Relaxed point defects in BaZn2As2 (I4/mmm)

Each is one defect in a periodic cell, named by the atoms that it adds and removes. Nearby atoms may have rearranged, and its site needn't be the most stable one. Unless it was free, the lattice is the bulk crystal's, which may come from another functional.

Ba in place of one As atom (As23Ba13Zn24, charge +4, atomic moments summing to 0.5 μB), loosely relaxed in r2SCAN+rVV10:
60
Lattice="8.1807 -8.1807 0 10.2259 2.0452 -6.7678 10.2259 2.0452 6.7678" pbc="T T T"
As 16.184 -3.936 -5.134
As 12.275 -0.014 -4.97
Zn 10.147 -0.408 -3.924
Zn 12.837 2.072 -3.945
Zn 16.313 -6.003 -3.774
Zn 18.231 -3.957 -3.82
Zn 12.447 -6.059 -3.35
Zn 18.334 -0.175 -3.363
Zn 14.38 -4.045 -3.307
Zn 22.451 -4.013 -3.273
Zn 10.232 -3.911 -3.346
Zn 16.312 -2.108 -3.31
Zn 20.442 -2.127 -3.284
Zn 8.121 -1.99 -3.307
Zn 6.216 0.016 -3.314
Zn 16.207 2.024 -3.35
Zn 12.324 -1.971 -3.217
Zn 14.257 -0.089 -3.224
As 10.286 -6.068 -1.963
As 18.357 1.968 -1.966
As 14.669 -6.128 -1.838
As 18.399 -2.423 -1.822
As 6.147 -2.056 -1.784
As 22.507 -2.049 -1.757
As 10.222 -1.685 -1.786
As 14.041 2.037 -1.762
As 14.335 -2.074 -1.713
Ba 10.597 1.879 -1.7
Ba 4.131 0.038 -0.286
Ba 20.389 -0.014 -0.235
Ba 8.17 -4.072 -0.135
Ba 24.552 -4.104 -0.115
Ba 12.243 -4.099 -0.028
Ba 16.37 0.01 -0.041
Ba 16.225 -3.971 0.284
Ba 20.638 -3.869 0.414
Ba 7.972 -0.172 0.364
Ba 12.469 -0.22 0.438
As 18.396 -6.132 1.624
As 18.318 2.071 1.729
As 10.18 -6.095 1.785
As 14.171 -6.143 1.899
As 10.171 -2.16 1.907
As 18.403 -1.911 1.895
As 14.405 2.091 1.915
As 5.997 -2.101 1.978
As 14.317 -2.07 2.031
As 22.546 -1.899 1.997
Zn 16.341 -6.186 3.27
Zn 18.442 -4.071 3.269
Zn 10.182 -0.012 3.276
Zn 12.262 2.089 3.281
Zn 14.364 0.035 3.442
Zn 14.321 -4.135 3.482
Zn 12.214 -2.102 3.453
Zn 16.389 -2.054 3.469
As 16.47 -4.207 4.836
As 12.195 0.073 4.817
Ba 14.244 -1.959 6.683
Ba 10.234 2.029 6.738

Zn in place of one As atom (As23Ba12Zn25, charge +1), relaxed in r2SCAN+rVV10:
60
Lattice="8.1807 -8.1807 0 10.2259 2.0452 -6.7678 10.2259 2.0452 6.7678" pbc="T T T"
Ba 10.222 2.045 -6.76
As 16.483 -4.216 -4.709
As 12.093 0.187 -4.66
Zn 18.614 -3.959 -3.358
Zn 16.268 -6.358 -3.319
Zn 14.322 -4.121 -3.328
Zn 16.392 -2.053 -3.321
Zn 12.266 -2.011 -3.337
Zn 9.955 -0.128 -3.317
Zn 14.292 0.01 -3.324
Zn 12.414 2.306 -3.286
Zn 10.262 2.032 -2.143
As 10.21 -6.17 -1.902
As 18.451 2.058 -1.905
As 14.279 -6.197 -1.819
As 6.126 -2.079 -1.841
As 10.206 -2.118 -1.834
As 14.329 -2.061 -1.837
As 18.47 -2.012 -1.811
As 22.529 -2.031 -1.841
As 14.416 2.071 -1.83
Ba 8.175 -4.103 0.009
Ba 12.295 -4.085 -0.038
Ba 16.318 -4.053 0.003
Ba 24.563 -4.089 0.021
Ba 20.53 -4.025 -0.006
Ba 8.11 -0.079 -0.006
Ba 4.06 -0.032 0.014
Ba 12.32 -0.038 -0.019
Ba 16.36 -0.025 -0.039
Ba 20.479 0.037 0.014
As 18.386 -6.117 1.696
As 14.311 -6.124 1.818
As 10.304 -6.015 1.793
As 10.212 -2.009 1.819
As 18.397 -2.044 1.819
As 18.276 1.963 1.785
As 14.278 2.056 1.826
As 6.074 -2.085 1.869
As 14.305 -2.035 1.853
As 22.532 -1.98 1.865
Zn 16.362 -6.142 3.307
Zn 18.411 -4.091 3.309
Zn 10.238 0.029 3.314
Zn 12.238 2.034 3.318
Zn 12.337 -6.08 3.372
Zn 14.332 -4.087 3.387
Zn 22.495 -4.095 3.377
Zn 10.286 -4.002 3.374
Zn 16.358 -2.061 3.386
Zn 20.441 -2.079 3.352
Zn 8.183 -2.043 3.375
Zn 12.262 -2.037 3.383
Zn 18.358 -0.066 3.371
Zn 6.179 0.015 3.351
Zn 14.312 0.009 3.386
Zn 16.281 1.987 3.376
As 16.392 -4.124 4.891
As 12.271 -0.001 4.9
Ba 14.351 -2.073 6.752

Zn in place of one As atom (As23Ba12Zn25, charge +3), loosely relaxed in r2SCAN+rVV10:
60
Lattice="8.1807 -8.1807 0 10.2259 2.0452 -6.7678 10.2259 2.0452 6.7678" pbc="T T T"
As 16.36 -4.086 -4.87
As 12.262 0.008 -4.88
Zn 16.145 -6.116 -3.496
Zn 18.392 -3.872 -3.497
Zn 10.242 -0.141 -3.463
Zn 12.415 2.024 -3.465
Zn 12.342 -6.115 -3.382
Zn 10.245 -4.046 -3.397
Zn 18.387 -0.07 -3.382
Zn 16.317 2.029 -3.397
Zn 14.298 -4.057 -3.304
Zn 22.504 -4.088 -3.319
Zn 8.179 -2.051 -3.32
Zn 12.305 -2.043 -3.311
Zn 16.329 -2.026 -3.303
Zn 20.48 -2.032 -3.303
Zn 6.124 -0.026 -3.304
Zn 14.313 -0.034 -3.31
Zn 18.366 -6.092 -2.17
As 10.283 -6.108 -1.892
As 18.38 1.989 -1.893
As 14.401 -6.145 -1.771
As 6.142 -2.075 -1.811
As 14.324 -2.053 -1.768
As 18.418 -2.13 -1.772
As 22.528 -2.051 -1.811
As 10.25 -1.955 -1.796
As 14.227 2.021 -1.795
Ba 8.182 -4.091 -0.039
Ba 12.257 -4.106 0.021
Ba 24.541 -4.085 -0.041
Ba 4.067 -0.015 -0.045
Ba 16.378 0.01 0.019
Ba 20.471 0.017 -0.047
Ba 16.284 -4.011 0.132
Ba 20.524 -4.027 0.12
Ba 8.125 -0.072 0.122
Ba 12.338 -0.07 0.127
As 18.398 -6.124 1.747
As 10.194 -6.159 1.91
As 14.254 -6.149 1.87
As 6.084 -2.082 1.888
As 10.199 -2.103 1.872
As 14.31 -2.037 1.893
As 18.421 -1.982 1.871
As 22.536 -1.994 1.887
As 14.374 2.071 1.873
As 18.429 2.082 1.909
Zn 16.346 -6.172 3.34
Zn 18.444 -4.072 3.343
Zn 10.221 -0.007 3.324
Zn 12.277 2.053 3.327
Zn 14.324 -4.101 3.395
Zn 12.263 -2.063 3.399
Zn 16.372 -2.054 3.396
Zn 14.334 0.009 3.402
As 16.41 -4.141 4.878
As 12.247 0.022 4.871
Ba 18.406 -6.128 6.737
Ba 14.332 -2.063 6.721

Zn in place of one As atom (As23Ba12Zn25, charge -1), loosely relaxed in r2SCAN+rVV10:
60
Lattice="8.1807 -8.1807 0 10.2259 2.0452 -6.7678 10.2259 2.0452 6.7678" pbc="T T T"
Ba 10.219 2.041 -6.657
As 16.275 -3.998 -4.997
As 12.117 0.154 -4.635
Zn 12.275 -6.134 -3.384
Zn 14.321 -4.104 -3.411
Zn 16.378 -2.048 -3.407
Zn 18.404 -0.004 -3.383
Zn 16.517 -6.092 -3.312
Zn 18.37 -4.243 -3.31
Zn 12.25 -2.039 -3.32
Zn 14.314 0.02 -3.323
Zn 10.023 -0.104 -3.155
Zn 12.374 2.245 -3.156
As 10.207 -6.204 -1.88
As 14.335 -6.143 -1.872
As 6.136 -2.063 -1.852
As 18.417 -2.063 -1.869
As 22.516 -2.045 -1.854
As 18.472 2.066 -1.88
As 10.203 -2.229 -1.812
As 14.345 -2.071 -1.849
Zn 10.361 1.909 -1.83
As 14.5 2.066 -1.812
Ba 12.312 -0.044 -0.061
Ba 8.147 -4.133 0.047
Ba 12.284 -4.087 -0.001
Ba 16.333 -4.055 -0.041
Ba 20.519 -4.065 -0.024
Ba 24.599 -4.061 0.048
Ba 4.057 -4.048 0.001
Ba 8.156 -0.077 -0.023
Ba 4.102 0.008 0.018
Ba 16.372 -0.014 0.001
Ba 20.431 -0.003 0.018
As 18.376 -6.105 1.728
As 14.314 -6.106 1.824
As 18.38 -2.042 1.825
As 10.225 -6.073 1.86
As 6.092 -2.008 1.85
As 10.216 -2.006 1.851
As 14.31 -2.036 1.853
As 22.461 -1.999 1.85
As 18.343 2.049 1.861
As 14.278 2.053 1.85
Zn 16.383 -6.124 3.344
Zn 18.398 -4.112 3.345
Zn 10.246 0.046 3.343
Zn 12.226 2.02 3.342
Zn 12.304 -6.127 3.377
Zn 10.224 -4.069 3.382
Zn 14.332 -4.083 3.379
Zn 16.356 -2.058 3.381
Zn 20.427 -2.12 3.355
Zn 12.258 -2.047 3.385
Zn 6.209 0.028 3.355
Zn 14.319 0.013 3.389
Zn 18.396 -0.031 3.377
Zn 16.341 2.048 3.382
As 16.379 -4.108 4.908
As 12.278 -0.01 4.924

Zn in place of one As atom (As23Ba12Zn25, charge -3), relaxed in r2SCAN+rVV10:
60
Lattice="8.1807 -8.1807 0 10.2259 2.0452 -6.7678 10.2259 2.0452 6.7678" pbc="T T T"
Ba 10.243 2.025 -6.618
As 16.289 -4.013 -5.006
As 12.293 -0.027 -4.997
Zn 14.315 -4.112 -3.454
Zn 16.388 -2.041 -3.45
Zn 22.459 -4.118 -3.417
Zn 8.209 -2.006 -3.419
Zn 12.254 -2.035 -3.434
Zn 14.306 0.014 -3.444
Zn 16.539 -6.103 -3.304
Zn 18.357 -4.243 -3.261
Zn 10.269 0.135 -3.231
Zn 12.151 1.997 -3.225
As 14.303 -6.137 -1.897
As 6.151 -2.053 -1.871
As 10.233 -2.125 -1.884
As 14.332 -2.06 -1.906
As 22.508 -2.059 -1.869
As 18.411 -2.006 -1.889
As 14.409 2.034 -1.884
As 10.215 -6.193 -1.808
As 18.469 2.066 -1.817
Zn 10.24 2.033 -1.663
Ba 16.375 -4.093 -0.072
Ba 20.443 -4.093 -0.082
Ba 8.188 0.001 -0.077
Ba 12.261 0.012 -0.102
Ba 8.198 -4.11 0.029
Ba 12.3 -4.065 -0.029
Ba 24.565 -4.11 0.025
Ba 4.082 0 0.038
Ba 16.335 -0.028 -0.03
Ba 20.451 0.011 0.04
As 10.207 -6.072 1.837
As 14.316 -6.115 1.847
As 18.399 -6.126 1.807
As 22.44 -2.058 1.835
As 6.148 -1.988 1.831
As 10.223 -1.99 1.849
As 14.306 -2.035 1.844
As 18.333 2.048 1.813
As 18.391 -2.051 1.852
As 14.256 2.051 1.852
Zn 16.397 -6.144 3.385
Zn 10.215 -4.076 3.368
Zn 14.329 -4.09 3.379
Zn 18.425 -4.128 3.387
Zn 22.472 -4.095 3.391
Zn 16.363 -2.058 3.378
Zn 20.429 -2.11 3.409
Zn 8.185 -2.007 3.387
Zn 12.26 -2.042 3.38
Zn 6.205 0.027 3.402
Zn 10.254 0.05 3.403
Zn 14.315 0.012 3.382
Zn 12.222 2.019 3.411
Zn 16.351 2.059 3.364
As 16.379 -4.104 4.916
As 12.296 -0.027 4.937
Ba 14.319 -2.047 6.719

Zn in place of one As atom (As23Ba12Zn25, charge +2, atomic moments summing to 0.5 μB), loosely relaxed in r2SCAN+rVV10:
60
Lattice="8.1807 -8.1807 0 10.2259 2.0452 -6.7678 10.2259 2.0452 6.7678" pbc="T T T"
As 16.428 -4.162 -4.792
As 12.173 0.104 -4.782
Zn 16.227 -6.245 -3.397
Zn 12.301 -6.129 -3.401
Zn 18.509 -3.939 -3.413
Zn 10.095 -0.128 -3.39
Zn 18.4 -0.027 -3.4
Zn 12.411 2.177 -3.383
Zn 14.317 -4.1 -3.323
Zn 12.28 -2.024 -3.331
Zn 16.367 -2.047 -3.324
Zn 14.296 -0.005 -3.325
Zn 18.417 -6.132 -2.115
As 10.244 -6.143 -1.91
As 18.418 2.03 -1.909
As 14.333 -6.171 -1.801
As 6.13 -2.075 -1.83
As 14.327 -2.057 -1.815
As 18.445 -2.062 -1.802
As 10.224 -2.04 -1.817
As 22.529 -2.039 -1.829
As 14.324 2.05 -1.812
Ba 8.184 -4.115 -0.018
Ba 12.261 -4.116 -0.02
Ba 24.559 -4.085 -0.016
Ba 20.516 -4.03 0.031
Ba 8.122 -0.05 0.032
Ba 4.058 -0.011 -0.026
Ba 16.382 0.011 -0.02
Ba 20.475 0.025 -0.025
Ba 16.309 -4.043 0.06
Ba 12.325 -0.048 0.051
As 18.394 -6.123 1.712
As 10.251 -6.079 1.843
As 14.281 -6.14 1.838
As 10.209 -2.057 1.837
As 18.412 -2.01 1.841
As 18.346 2.02 1.838
As 14.328 2.062 1.836
As 6.078 -2.082 1.872
As 14.309 -2.038 1.867
As 22.535 -1.988 1.87
Zn 16.355 -6.154 3.312
Zn 18.424 -4.083 3.315
Zn 10.233 0.009 3.31
Zn 12.261 2.04 3.309
Zn 12.311 -6.104 3.406
Zn 14.328 -4.097 3.388
Zn 10.27 -4.038 3.417
Zn 16.368 -2.057 3.388
Zn 12.264 -2.049 3.388
Zn 20.459 -2.034 3.361
Zn 6.129 -0.002 3.364
Zn 14.322 0.008 3.387
Zn 18.377 -0.035 3.406
Zn 16.306 2.009 3.417
As 16.401 -4.132 4.877
As 12.259 0.014 4.876
Ba 18.401 -6.119 6.741
Ba 14.336 -2.076 6.735
